Relaxed surfaces of MnTi2Cu2Hg2 (I4/mmm)

Miller indices refer to the conventional cell with roughly a = 3.1 Å, c = 23.3 Å. A slab's termination, or an adsorbate's site, needn't be the most stable one. Unless it was free, the lattice is the bulk crystal's, which may come from another functional.

A (001) slab (4 Cu, 4 Hg, 2 Mn and 4 Ti atoms), relaxed in r2SCAN:
14
Lattice="3.0817 0 0 0 3.0817 0 0 0 35.1558" pbc="T T F"
Hg 0 0 7.293
Cu 1.541 1.541 8.944
Ti 0 0 10.479
Mn 1.541 1.541 11.857
Ti 0 0 13.249
Cu 1.541 1.541 14.729
Hg 0 0 16.393
Hg 1.541 1.541 18.762
Cu 0 0 20.426
Ti 1.541 1.541 21.906
Mn 0 0 23.297
Ti 1.541 1.541 24.676
Cu 0 0 26.212
Hg 1.541 1.541 27.867
